Relaxed structures from a DFT study of Ni on Pd's site in free-standing monolayer PdS2 (pentagonal)

They can include metastable forms and reference structures, such as a clean host or a free molecule. Learned potentials proposed many of the starting structures, and made any amorphous part.

A slab (NiPd23S48, charge +2, net moment 2 μB), relaxed in r2SCAN+rVV10:
72
Lattice="16.2222 11.0517 0 -16.2222 11.0517 0 0 0 17" pbc="T T F"
S -1.118 1.229 7.74
S -2.733 4.003 7.82
S 2.707 3.978 7.831
S 13.5 9.511 7.8
S 4.278 6.749 7.86
S -6.544 6.76 7.889
S -1.13 6.753 7.851
S 9.675 6.756 7.875
S -8.15 9.523 7.909
S -2.728 9.521 7.874
S 2.681 9.517 7.867
S 8.085 9.514 7.868
S -6.563 12.28 7.909
S -1.131 12.279 7.871
S 4.273 12.285 7.864
S 9.682 12.285 7.86
S -8.15 15.032 7.893
S -2.728 15.044 7.858
S 8.086 15.045 7.875
S 2.677 15.064 7.888
S -1.125 17.81 7.857
S 4.275 17.833 7.895
S -13.535 9.623 8.018
S -12.03 12.249 7.995
Pd -0.575 3.362 8.411
Pd 12.965 11.665 8.444
Pd 4.819 3.369 8.541
Pd -8.693 6.145 8.525
Pd -3.278 6.145 8.502
Pd 2.123 6.122 8.488
Pd 7.528 6.141 8.518
Pd -5.99 8.909 8.529
Pd -0.576 8.9 8.507
Pd 4.83 8.905 8.509
Pd 10.243 8.909 8.492
Ni -14.097 11.67 8.498
Pd -3.283 11.672 8.517
Pd 2.125 11.67 8.511
Pd 7.534 11.669 8.507
Pd -5.992 14.432 8.522
Pd -0.579 14.435 8.511
Pd 4.826 14.44 8.517
Pd 10.242 14.432 8.501
Pd -3.277 17.199 8.494
Pd 2.127 17.22 8.529
Pd -0.568 19.972 8.465
Pd -11.397 8.927 8.593
Pd -8.713 11.675 8.564
S 0.06 0.041 9.002
S 1.564 2.664 8.983
S -3.817 2.764 9.109
S -5.425 5.527 9.146
S -0.025 5.505 9.118
S 1.573 8.276 9.134
S 10.817 11.059 9.109
S -5.425 16.586 9.138
S -3.819 19.361 9.117
S 5.376 5.529 9.156
S -9.242 8.289 9.196
S -3.833 8.297 9.157
S 6.979 8.296 9.158
S -5.431 11.058 9.165
S -0.023 11.056 9.159
S 5.381 11.061 9.151
S -9.25 13.828 9.205
S -3.835 13.829 9.151
S 1.569 13.824 9.156
S 6.976 13.819 9.153
S -0.028 16.593 9.158
S 5.378 16.59 9.17
S 1.544 19.366 9.177
S -10.855 11.061 9.26

A slab (NiPd23S48, charge +1, net moment 1 μB), relaxed in r2SCAN+rVV10:
72
Lattice="16.2222 11.0517 0 -16.2222 11.0517 0 0 0 17" pbc="T T F"
S 0.005 1.083 7.736
S 2.8 4.087 7.673
S -6.523 6.707 7.84
S -1.092 6.705 7.808
S 4.305 6.808 7.793
S -8.133 9.509 7.805
S -2.701 9.489 7.776
S 8.078 9.529 7.83
S -6.533 12.243 7.787
S -11.96 12.293 7.807
S -8.122 15.038 7.799
S -2.619 3.825 7.92
S 9.69 6.738 7.857
S 2.683 9.554 7.852
S -13.627 9.706 7.922
S -1.119 12.289 7.858
S 4.262 12.326 7.876
S 9.697 12.277 7.875
S -2.729 15.023 7.858
S 8.137 15.042 7.895
S -1.167 17.8 7.919
S 4.222 17.859 7.869
S 13.289 9.412 8.022
S 2.65 15.115 7.963
Ni -14.075 11.875 8.173
Pd -0.35 3.342 8.429
Pd 4.891 3.411 8.379
Pd -3.226 6.064 8.443
Pd 2.168 6.175 8.439
Pd -5.976 8.866 8.443
Pd 7.539 6.146 8.456
Pd -8.688 6.152 8.489
Pd -0.563 8.883 8.457
Pd 4.834 8.942 8.485
Pd -11.439 8.966 8.476
Pd -3.273 11.637 8.453
Pd -8.686 11.667 8.45
Pd 2.12 11.697 8.524
Pd 7.528 11.685 8.49
Pd -5.987 14.393 8.454
Pd 4.818 14.482 8.524
Pd 10.178 8.878 8.581
Pd -0.584 14.442 8.551
Pd 10.285 14.403 8.561
Pd -3.321 17.142 8.57
Pd 2.084 17.283 8.581
Pd -0.769 19.975 8.606
Pd 12.946 11.499 8.884
S 1.803 2.797 8.959
S -3.812 8.234 9.034
S -5.379 5.511 9.141
S 0.026 5.517 9.121
S 5.397 5.552 9.077
S -9.28 8.315 9.085
S 1.586 8.305 9.131
S 6.977 8.304 9.119
S -5.423 11.019 9.082
S -0.03 11.041 9.136
S -10.846 11.094 9.117
S -9.22 13.824 9.099
S -3.846 13.776 9.121
S 6.975 13.836 9.149
S 5.375 16.638 9.139
S 1.461 19.503 9.131
S 10.712 11.048 9.218
S 5.381 11.091 9.153
S 1.558 13.84 9.219
S -5.472 16.523 9.157
S -0.049 16.611 9.223
S -3.752 2.731 9.295
S 15.258 11.175 9.272
S -3.959 19.23 9.327

A slab (NiPd23S48, charge +1, net moment 1 μB), relaxed in r2SCAN+rVV10:
72
Lattice="16.2222 11.0517 0 -16.2222 11.0517 0 0 0 17" pbc="T T F"
S -1.121 1.226 7.744
S -2.733 3.997 7.792
S 2.706 3.975 7.812
S 4.279 6.748 7.833
S -1.134 6.759 7.826
S 2.681 9.521 7.846
S 8.093 9.516 7.831
S 13.501 9.504 7.816
S 9.684 12.284 7.817
S 8.085 15.053 7.845
S -6.546 6.764 7.861
S 9.685 6.75 7.862
S -8.147 9.527 7.908
S -2.733 9.524 7.868
S -6.557 12.278 7.912
S -1.139 12.288 7.891
S 4.272 12.288 7.854
S -8.14 15.034 7.884
S -2.732 15.04 7.894
S 2.676 15.066 7.903
S -1.131 17.811 7.891
S 4.274 17.832 7.909
S -13.535 9.622 8.025
S -12.032 12.247 7.99
Pd -0.576 3.363 8.4
Pd 12.961 11.664 8.437
Pd 4.82 3.369 8.522
Pd -8.69 6.148 8.521
Pd -3.28 6.142 8.472
Pd 2.124 6.122 8.463
Pd 7.533 6.143 8.503
Pd -5.989 8.909 8.527
Pd -0.578 8.902 8.496
Pd 4.832 8.905 8.478
Pd 10.243 8.91 8.483
Ni -14.097 11.671 8.5
Pd -3.287 11.672 8.535
Pd 2.125 11.671 8.508
Pd 7.539 11.67 8.478
Pd -5.991 14.432 8.54
Pd -0.58 14.437 8.544
Pd 4.829 14.44 8.511
Pd 10.24 14.433 8.469
Pd -3.282 17.199 8.523
Pd 2.127 17.22 8.549
Pd -0.568 19.973 8.489
Pd -11.396 8.927 8.598
Pd -8.709 11.678 8.568
S 0.062 0.045 9.012
S 1.563 2.667 8.977
S -3.824 2.766 9.089
S -5.425 5.528 9.128
S -0.026 5.508 9.092
S 5.38 5.529 9.13
S 1.573 8.274 9.11
S 6.983 8.302 9.131
S 5.39 11.056 9.126
S 10.809 11.067 9.1
S 6.985 13.821 9.135
S -3.83 19.362 9.138
S -9.238 8.293 9.202
S -3.835 8.288 9.151
S -5.434 11.055 9.19
S -0.021 11.052 9.16
S -9.251 13.835 9.199
S -3.842 13.823 9.191
S 1.572 13.82 9.17
S -5.433 16.591 9.166
S -0.026 16.595 9.189
S 5.388 16.585 9.173
S 1.546 19.368 9.196
S -10.851 11.063 9.256

A slab (NiPd23S48), relaxed in r2SCAN+rVV10:
72
Lattice="16.2222 11.0517 0 -16.2222 11.0517 0 0 0 17" pbc="T T F"
S -1.111 1.219 7.748
S -2.724 3.998 7.79
S 2.697 3.968 7.813
S 4.274 6.748 7.832
S -1.128 6.753 7.835
S 2.676 9.517 7.838
S 8.094 9.515 7.828
S 13.512 9.51 7.819
S 4.267 12.29 7.836
S 9.685 12.282 7.809
S 8.087 15.054 7.832
S 9.684 6.749 7.864
S -6.548 6.765 7.855
S -8.149 9.527 7.908
S -2.728 9.524 7.872
S -6.561 12.28 7.915
S -1.138 12.286 7.891
S -8.143 15.033 7.895
S -2.728 15.043 7.9
S 2.673 15.067 7.876
S -1.13 17.809 7.888
S 4.266 17.842 7.886
S -13.537 9.624 7.98
S -12.044 12.255 7.977
Pd -0.571 3.358 8.405
Pd 12.965 11.666 8.44
Pd 4.812 3.371 8.531
Pd -8.693 6.149 8.507
Pd -3.278 6.142 8.473
Pd 2.124 6.12 8.472
Pd 7.531 6.143 8.504
Pd -5.991 8.909 8.526
Pd -0.576 8.901 8.502
Pd 4.828 8.906 8.474
Pd 10.244 8.91 8.481
Ni -14.096 11.671 8.499
Pd -3.287 11.671 8.538
Pd 2.125 11.671 8.5
Pd 7.538 11.671 8.466
Pd -5.993 14.433 8.547
Pd -0.577 14.437 8.541
Pd 4.826 14.442 8.491
Pd 10.241 14.433 8.46
Pd -3.281 17.201 8.528
Pd 2.126 17.222 8.534
Pd -0.56 19.972 8.484
Pd -11.401 8.932 8.586
Pd -8.714 11.676 8.566
S 1.563 2.666 9.019
S -16.147 11.09 9.027
S -3.823 2.768 9.083
S -5.424 5.527 9.123
S -0.019 5.5 9.105
S 5.378 5.533 9.137
S 1.574 8.276 9.124
S 6.977 8.302 9.126
S 5.388 11.061 9.114
S 10.811 11.068 9.098
S 6.98 13.822 9.118
S -3.828 19.364 9.135
S -9.247 8.29 9.195
S -3.837 8.286 9.151
S -5.434 11.054 9.192
S -0.016 11.051 9.163
S -9.263 13.828 9.202
S -3.843 13.822 9.193
S 1.577 13.824 9.165
S -5.433 16.592 9.174
S -0.02 16.594 9.187
S 5.381 16.59 9.152
S 1.558 19.376 9.194
S -10.86 11.068 9.252

A slab (NiPd23S48, net moment 2 μB), relaxed in r2SCAN+rVV10:
72
Lattice="16.2222 11.0517 0 -16.2222 11.0517 0 0 0 17" pbc="T T F"
S -2.755 3.987 7.85
S 2.71 4.016 7.789
S -1.147 6.759 7.817
S 4.289 6.764 7.843
S -8.132 9.514 7.838
S -2.731 9.52 7.829
S -11.951 12.264 7.834
S -6.531 12.285 7.822
S -1.13 12.284 7.841
S -2.728 15.048 7.849
S -8.129 15.052 7.835
S -1.153 1.212 7.871
S -6.542 6.749 7.859
S 9.684 6.762 7.868
S 2.688 9.527 7.854
S 8.086 9.522 7.89
S 13.484 9.514 7.886
S 4.279 12.286 7.892
S 9.677 12.28 7.903
S 2.684 15.046 7.899
S 8.083 15.039 7.892
S -1.136 17.814 7.881
S 4.272 17.811 7.925
S -13.53 9.566 8.051
Pd -0.594 3.383 8.446
Pd 4.84 3.379 8.462
Pd -8.685 6.144 8.53
Pd -3.288 6.146 8.491
Pd 2.133 6.15 8.456
Pd 7.536 6.146 8.505
Pd -5.982 8.907 8.484
Pd -0.582 8.908 8.473
Pd 4.832 8.909 8.519
Pd 10.233 8.908 8.538
Ni -14.097 11.67 8.495
Pd -8.676 11.67 8.478
Pd -3.28 11.672 8.482
Pd 2.124 11.671 8.514
Pd 7.529 11.67 8.547
Pd 12.926 11.671 8.534
Pd -5.983 14.434 8.486
Pd -0.583 14.433 8.506
Pd 10.232 14.434 8.54
Pd -3.286 17.195 8.515
Pd -0.591 19.963 8.541
Pd -11.379 8.906 8.556
Pd 4.831 14.434 8.552
Pd 2.116 17.192 8.556
S 1.559 2.721 8.941
S -0.021 5.527 9.085
S 5.384 5.526 9.132
S -3.834 8.302 9.134
S 1.565 8.293 9.123
S -10.823 11.078 9.129
S -5.429 11.062 9.122
S -0.03 11.055 9.136
S -9.237 13.827 9.125
S -3.837 13.821 9.138
S -0.019 0.027 9.161
S -3.838 2.776 9.178
S -5.43 5.541 9.164
S -9.22 8.305 9.164
S 6.976 8.292 9.176
S 5.379 11.057 9.188
S 10.783 11.058 9.2
S 1.561 13.816 9.172
S 6.979 13.823 9.198
S -5.434 16.581 9.155
S -0.039 16.581 9.175
S 5.395 16.585 9.201
S -3.841 19.343 9.182
S 1.541 19.329 9.211

A slab (NiPd23S48), relaxed in r2SCAN+rVV10:
72
Lattice="16.2222 11.0517 0 -16.2222 11.0517 0 0 0 17" pbc="T T F"
S 2.809 4.098 7.66
S 0.01 1.065 7.767
S -1.09 6.705 7.814
S 4.318 6.817 7.802
S -8.133 9.505 7.83
S -2.704 9.485 7.792
S -6.534 12.244 7.804
S -11.959 12.301 7.797
S -8.121 15.041 7.822
S -2.618 3.813 7.928
S -6.522 6.703 7.876
S 9.687 6.736 7.877
S 8.076 9.533 7.862
S 2.687 9.558 7.863
S -13.644 9.688 7.889
S -1.121 12.286 7.86
S 4.263 12.332 7.905
S 9.696 12.273 7.916
S -2.73 15.023 7.866
S 8.138 15.042 7.929
S -1.174 17.801 7.931
S 4.199 17.88 7.899
S 13.296 9.415 8.049
S 2.653 15.123 7.969
Ni -14.057 11.888 8.18
Pd -0.334 3.336 8.434
Pd 4.894 3.417 8.378
Pd 2.177 6.181 8.429
Pd -3.216 6.056 8.467
Pd 7.539 6.147 8.484
Pd -8.691 6.152 8.517
Pd -5.974 8.864 8.466
Pd -0.562 8.883 8.465
Pd 4.834 8.947 8.509
Pd -11.452 8.98 8.502
Pd -3.273 11.635 8.465
Pd -8.689 11.665 8.461
Pd 2.12 11.7 8.537
Pd 7.526 11.688 8.529
Pd -5.988 14.392 8.473
Pd 4.816 14.488 8.549
Pd 10.175 8.874 8.607
Pd -0.586 14.44 8.553
Pd 10.288 14.395 8.592
Pd -3.327 17.139 8.579
Pd 2.066 17.293 8.594
Pd -0.777 19.962 8.629
S 1.814 2.794 8.945
Pd 12.95 11.483 8.923
S 0.043 5.511 9.111
S 5.395 5.554 9.093
S -3.81 8.229 9.057
S -9.292 8.316 9.106
S 1.585 8.304 9.137
S 6.973 8.304 9.148
S -5.421 11.018 9.097
S -0.03 11.042 9.144
S -10.854 11.105 9.121
S -9.227 13.82 9.113
S -3.844 13.775 9.132
S -5.365 5.5 9.166
S 5.377 11.095 9.185
S 1.555 13.845 9.224
S 6.97 13.841 9.183
S -5.475 16.52 9.18
S -0.059 16.608 9.235
S 5.364 16.648 9.157
S 1.467 19.517 9.2
S -3.746 2.729 9.327
S 10.717 11.04 9.256
S 15.27 11.166 9.327
S -3.962 19.223 9.34

A slab (NiPd23S48), relaxed in HSE06:
72
Lattice="16.2796 11.0471 0 -16.2796 11.0471 0 0 0 17" pbc="T T F"
S -1.116 1.219 7.778
S -2.724 3.995 7.816
S 2.709 3.965 7.841
S 8.128 9.51 7.848
S 13.565 9.505 7.834
S 9.713 12.276 7.831
S 4.281 6.743 7.856
S 9.709 6.745 7.881
S -6.577 6.76 7.878
S -1.14 6.751 7.857
S -8.17 9.521 7.926
S -2.732 9.519 7.892
S 2.693 9.512 7.861
S -6.591 12.273 7.933
S -1.15 12.279 7.908
S 4.276 12.281 7.858
S -8.165 15.025 7.912
S -2.731 15.035 7.914
S 8.123 15.045 7.856
S 2.691 15.056 7.894
S -1.142 17.801 7.897
S 4.276 17.826 7.903
S -13.577 9.606 7.982
S -12.08 12.252 7.978
Pd -0.572 3.36 8.419
Pd 13.011 11.662 8.442
Pd 4.83 3.37 8.531
Pd -8.724 6.145 8.512
Pd -3.29 6.14 8.478
Pd 2.131 6.12 8.479
Pd 7.557 6.139 8.507
Pd -6.012 8.905 8.53
Pd -0.579 8.899 8.505
Pd 4.845 8.901 8.479
Pd 10.28 8.906 8.48
Ni -14.145 11.667 8.502
Pd -3.299 11.667 8.539
Pd 2.133 11.666 8.503
Pd 7.564 11.665 8.47
Pd -6.014 14.426 8.546
Pd -0.579 14.431 8.538
Pd 4.844 14.434 8.496
Pd 10.278 14.426 8.465
Pd -3.293 17.193 8.523
Pd 2.134 17.212 8.53
Pd -0.565 19.962 8.483
Pd -11.441 8.924 8.577
Pd -8.744 11.67 8.566
S 1.563 2.68 9.023
S -16.211 11.082 9.025
S -3.843 2.766 9.071
S -5.437 5.525 9.111
S -0.014 5.505 9.094
S 5.404 5.53 9.125
S -3.858 8.284 9.137
S 1.572 8.276 9.112
S 6.995 8.299 9.112
S -0.011 11.05 9.148
S 5.415 11.056 9.103
S 10.858 11.063 9.081
S 1.574 13.82 9.149
S 6.998 13.816 9.106
S 5.407 16.582 9.138
S -3.849 19.356 9.114
S -9.289 8.288 9.177
S -10.896 11.063 9.222
S -5.447 11.052 9.176
S -9.3 13.824 9.185
S -3.862 13.819 9.174
S -5.444 16.586 9.154
S -0.013 16.589 9.163
S 1.559 19.369 9.168

A slab (NiPd23S48, charge -1, net moment 1 μB), relaxed in r2SCAN+rVV10:
72
Lattice="16.2222 11.0517 0 -16.2222 11.0517 0 0 0 17" pbc="T T F"
S -1.139 1.215 7.786
S -2.744 3.997 7.81
S 2.697 3.987 7.827
S -1.136 6.753 7.839
S 13.499 9.517 7.834
S -6.543 6.76 7.859
S 4.289 6.755 7.852
S 9.687 6.756 7.862
S -8.145 9.515 7.88
S -2.733 9.519 7.851
S 2.682 9.518 7.862
S 8.09 9.519 7.867
S -6.546 12.286 7.861
S -1.138 12.283 7.859
S 4.279 12.285 7.868
S 9.684 12.28 7.863
S -8.145 15.039 7.878
S -2.731 15.045 7.862
S 8.086 15.044 7.858
S 2.683 15.051 7.874
S -1.141 17.807 7.87
S 4.272 17.837 7.898
S -13.528 9.606 7.988
S -12.019 12.262 7.96
Pd -0.58 3.366 8.41
Pd 4.822 3.374 8.528
Pd -8.684 6.142 8.521
Pd -3.287 6.148 8.482
Pd 2.135 6.137 8.482
Pd 7.539 6.144 8.515
Pd -5.988 8.909 8.509
Pd -0.581 8.906 8.492
Pd 4.832 8.906 8.51
Pd 10.241 8.908 8.509
Ni -14.094 11.669 8.494
Pd -8.692 11.666 8.53
Pd -3.288 11.673 8.502
Pd 2.125 11.671 8.507
Pd 7.537 11.67 8.515
Pd 12.942 11.676 8.48
Pd -5.99 14.434 8.516
Pd -0.581 14.436 8.509
Pd 4.831 14.436 8.516
Pd 10.239 14.433 8.499
Pd -3.289 17.198 8.51
Pd 2.117 17.205 8.524
Pd -0.571 19.968 8.481
Pd -11.392 8.923 8.584
S 1.557 2.682 9
S -16.17 11.081 9.038
S -3.825 2.777 9.125
S -5.428 5.531 9.145
S -0.021 5.502 9.1
S 5.389 5.533 9.149
S -3.835 8.297 9.148
S 1.566 8.289 9.134
S -0.028 11.056 9.145
S -3.826 19.356 9.144
S -9.229 8.293 9.192
S 6.98 8.298 9.162
S -10.835 11.072 9.214
S -5.434 11.061 9.152
S 5.388 11.06 9.159
S 10.797 11.059 9.157
S -9.251 13.823 9.182
S -3.84 13.822 9.156
S 1.57 13.823 9.151
S 6.983 13.825 9.159
S -5.436 16.586 9.166
S -0.036 16.588 9.163
S 5.386 16.591 9.163
S 1.558 19.357 9.171

A slab (NiPd23S48, charge -1, net moment 1 μB), relaxed in HSE06:
72
Lattice="16.2796 11.0471 0 -16.2796 11.0471 0 0 0 17" pbc="T T F"
S -1.143 6.748 7.848
S -2.731 9.51 7.841
S -6.566 12.282 7.831
S -1.141 12.275 7.842
S -2.727 15.041 7.85
S -1.147 1.202 7.904
S -2.745 3.987 7.852
S 2.693 3.997 7.865
S -6.576 6.749 7.87
S 4.298 6.755 7.88
S 9.71 6.755 7.875
S -13.567 9.543 7.927
S -8.16 9.501 7.856
S 2.701 9.516 7.876
S 8.122 9.517 7.9
S 13.555 9.524 7.884
S -12.018 12.289 7.855
S 4.287 12.277 7.892
S 9.706 12.271 7.909
S -8.161 15.039 7.869
S 2.705 15.034 7.875
S 8.121 15.033 7.888
S -1.151 17.798 7.858
S 4.271 17.815 7.907
Pd -0.584 3.373 8.467
Pd 4.846 3.381 8.495
Pd -8.72 6.142 8.515
Pd -3.294 6.142 8.481
Pd 2.146 6.147 8.489
Pd 7.563 6.143 8.511
Pd -11.43 8.911 8.527
Pd -6.006 8.905 8.479
Pd -0.583 8.903 8.477
Pd 4.847 8.905 8.519
Pd 10.273 8.903 8.519
Ni -14.147 11.665 8.497
Pd -8.715 11.658 8.466
Pd -3.291 11.664 8.466
Pd 2.133 11.666 8.499
Pd 7.557 11.668 8.534
Pd 12.981 11.674 8.531
Pd -6.007 14.429 8.482
Pd -0.581 14.427 8.481
Pd 4.848 14.429 8.52
Pd 10.272 14.427 8.518
Pd -3.297 17.189 8.49
Pd 2.119 17.185 8.509
Pd -0.58 19.95 8.503
S 1.553 2.741 9.067
S -3.853 2.784 9.141
S -5.437 5.535 9.126
S -0.005 5.516 9.088
S 5.417 5.533 9.141
S -9.269 8.298 9.144
S -3.855 8.298 9.109
S 1.56 8.297 9.122
S -16.275 11.043 9.142
S -10.868 11.082 9.092
S -5.44 11.061 9.091
S -0.021 11.054 9.106
S -9.29 13.807 9.115
S -3.856 13.814 9.101
S 1.565 13.816 9.122
S -5.443 16.577 9.127
S -0.031 16.577 9.119
S 5.409 16.584 9.148
S -3.852 19.34 9.132
S 1.574 19.335 9.131
S 6.993 8.291 9.151
S 5.407 11.057 9.158
S 10.832 11.05 9.169
S 6.996 13.822 9.157

A slab (NiPd23S48, charge -2), relaxed in r2SCAN+rVV10:
72
Lattice="16.2222 11.0517 0 -16.2222 11.0517 0 0 0 17" pbc="T T F"
S -0.01 1.206 7.584
S -6.516 12.241 7.697
S -11.972 12.361 7.68
S -8.143 9.485 7.773
S -2.652 9.468 7.845
S -8.135 15.058 7.775
S -2.552 3.835 7.948
S -6.525 6.679 7.883
S 9.675 6.743 7.857
S -1.08 12.27 7.94
S -2.696 15.008 7.852
S -1.159 17.78 7.947
S 2.705 4.071 7.976
S -1.023 6.69 7.991
S 4.275 6.805 8.013
S 13.313 9.41 7.958
S 8.053 9.539 7.98
S 9.681 12.251 8.001
S 8.12 15.032 8.043
S 4.172 17.884 8.044
S 2.665 9.548 8.105
S -13.653 9.721 8.067
S 4.254 12.318 8.119
S 2.648 15.103 8.123
Ni -14.08 11.931 8.204
Pd 4.87 3.422 8.449
Pd -5.977 8.86 8.421
Pd -8.68 11.659 8.352
Pd -5.988 14.391 8.391
Pd -3.185 6.054 8.506
Pd 7.533 6.142 8.517
Pd -3.255 11.623 8.453
Pd -3.32 17.127 8.541
Pd -0.306 3.338 8.586
Pd -8.698 6.156 8.575
Pd -0.552 8.885 8.641
Pd 10.184 8.867 8.624
Pd -11.466 8.996 8.565
Pd -0.584 14.433 8.632
Pd 10.301 14.383 8.624
Pd -0.762 19.966 8.561
Pd 2.164 6.183 8.715
Pd 4.825 8.932 8.705
Pd 2.108 11.699 8.745
Pd 7.514 11.687 8.673
Pd 4.812 14.481 8.717
Pd 2.036 17.279 8.72
Pd 12.977 11.463 8.879
S -5.43 11.026 9.012
S -10.854 11.162 9.009
S -9.217 13.799 9.039
S -3.82 8.228 9.06
S -9.28 8.345 9.101
S 15.308 11.215 9.129
S -3.854 13.765 9.078
S -5.479 16.514 9.122
S -5.354 5.499 9.161
S 5.417 5.528 9.224
S -3.7 2.705 9.285
S 6.982 8.276 9.253
S 10.733 11.027 9.302
S -0.054 11.052 9.3
S 6.975 13.846 9.321
S -0.099 16.605 9.314
S 5.368 16.664 9.278
S -3.92 19.219 9.275
S 1.427 19.486 9.276
S 1.808 2.792 9.358
S 0.019 5.501 9.366
S 1.576 8.317 9.416
S 5.382 11.084 9.383
S 1.538 13.85 9.39

A slab (NiPd23S48, charge -2, net moment 2 μB), relaxed in r2SCAN+rVV10:
72
Lattice="16.2222 11.0517 0 -16.2222 11.0517 0 0 0 17" pbc="T T F"
S 0.001 1.207 7.569
S -11.957 12.369 7.707
S -8.142 9.497 7.793
S -6.516 12.249 7.768
S -2.55 3.842 7.931
S -6.526 6.689 7.875
S 9.672 6.735 7.925
S -2.654 9.473 7.875
S -2.706 15.005 7.9
S -8.136 15.056 7.858
S -1.169 17.774 7.945
S 2.717 4.07 7.993
S -1.021 6.694 7.999
S 13.302 9.403 7.958
S 8.048 9.53 8.01
S -13.648 9.716 8.008
S 9.675 12.245 7.992
S -1.086 12.27 7.967
S 8.115 15.034 8.009
S 4.174 17.883 7.996
S 4.284 6.801 8.053
S 2.668 9.542 8.118
S 4.254 12.312 8.106
S 2.647 15.099 8.092
Ni -14.064 11.927 8.198
Pd -5.978 8.862 8.446
Pd -8.682 11.66 8.407
Pd 4.875 3.422 8.5
Pd -3.186 6.057 8.502
Pd -11.466 8.992 8.539
Pd -3.257 11.623 8.5
Pd -5.987 14.393 8.472
Pd -0.765 19.964 8.536
Pd -0.306 3.34 8.576
Pd 7.529 6.142 8.588
Pd -8.7 6.157 8.551
Pd -0.583 14.434 8.646
Pd 10.296 14.383 8.597
Pd -3.322 17.127 8.582
Pd 2.166 6.18 8.733
Pd -0.551 8.885 8.66
Pd 4.826 8.934 8.733
Pd 10.182 8.869 8.66
Pd 2.112 11.697 8.744
Pd 7.51 11.689 8.671
Pd 4.811 14.481 8.686
Pd 2.043 17.279 8.681
Pd 12.973 11.466 8.861
S -10.86 11.148 9.032
S -5.358 5.495 9.144
S -3.823 8.223 9.077
S -9.286 8.338 9.099
S -5.429 11.02 9.068
S 15.304 11.212 9.098
S -9.221 13.793 9.117
S -3.848 13.763 9.139
S -5.475 16.519 9.196
S 5.365 16.662 9.238
S 1.435 19.49 9.229
S -3.706 2.706 9.254
S 5.41 5.529 9.285
S 6.979 8.284 9.304
S 10.731 11.038 9.307
S -0.047 11.054 9.318
S 6.973 13.853 9.298
S -0.086 16.612 9.303
S -3.916 19.228 9.299
S 1.804 2.784 9.358
S 0.016 5.498 9.37
S 1.578 8.315 9.431
S 5.38 11.092 9.389
S 1.55 13.853 9.38

A slab (NiPd23S48, charge -2), relaxed in r2SCAN+rVV10:
72
Lattice="16.2222 11.0517 0 -16.2222 11.0517 0 0 0 17" pbc="T T F"
S 0.009 1.142 7.645
S -6.503 12.226 7.589
S -11.977 12.333 7.633
S -8.121 15.052 7.648
S 9.688 6.739 7.731
S -8.13 9.468 7.717
S 2.725 4.118 7.842
S -6.517 6.663 7.82
S -2.655 9.461 7.803
S -2.693 15.009 7.825
S -2.571 3.808 7.934
S -1.047 6.699 7.936
S 4.283 6.825 7.902
S 13.306 9.409 7.947
S 8.057 9.539 7.861
S -1.083 12.279 7.928
S 9.683 12.261 7.895
S 8.128 15.025 8.003
S -1.155 17.782 7.957
S 2.661 9.565 8.085
S -13.656 9.768 8.145
S 4.25 12.327 8.084
S 4.162 17.885 8.058
Ni -14.097 11.949 8.164
S 2.641 15.117 8.179
Pd 4.866 3.424 8.335
Pd -8.669 11.651 8.259
Pd -5.991 14.382 8.297
Pd 7.546 6.136 8.38
Pd -5.973 8.845 8.362
Pd -3.262 11.623 8.408
Pd -0.308 3.324 8.528
Pd -3.197 6.045 8.473
Pd -8.687 6.146 8.538
Pd 10.173 8.859 8.524
Pd -3.332 17.13 8.501
Pd 2.159 6.203 8.618
Pd -0.555 8.887 8.601
Pd 4.827 8.937 8.63
Pd -11.466 9.003 8.57
Pd 7.526 11.676 8.581
Pd -0.591 14.438 8.641
Pd 10.294 14.371 8.585
Pd -0.783 19.964 8.598
Pd 2.098 11.709 8.738
Pd 4.811 14.479 8.707
Pd 12.958 11.468 8.848
Pd 2.016 17.292 8.766
S -5.435 11.017 8.924
S -9.211 13.804 8.911
S -3.812 8.222 9.035
S -9.265 8.339 9.05
S -10.839 11.174 8.958
S -3.863 13.761 9.041
S -5.494 16.505 9.02
S -5.357 5.487 9.116
S 5.426 5.539 9.093
S 6.996 8.27 9.133
S 1.833 2.794 9.174
S 10.724 11.014 9.194
S 15.274 11.198 9.192
S -3.709 2.701 9.3
S 0.03 5.493 9.27
S -0.062 11.047 9.279
S 5.4 11.083 9.314
S 6.987 13.827 9.266
S -0.121 16.609 9.342
S 5.378 16.668 9.259
S -3.945 19.215 9.251
S 1.398 19.5 9.316
S 1.576 8.314 9.371
S 1.523 13.847 9.411
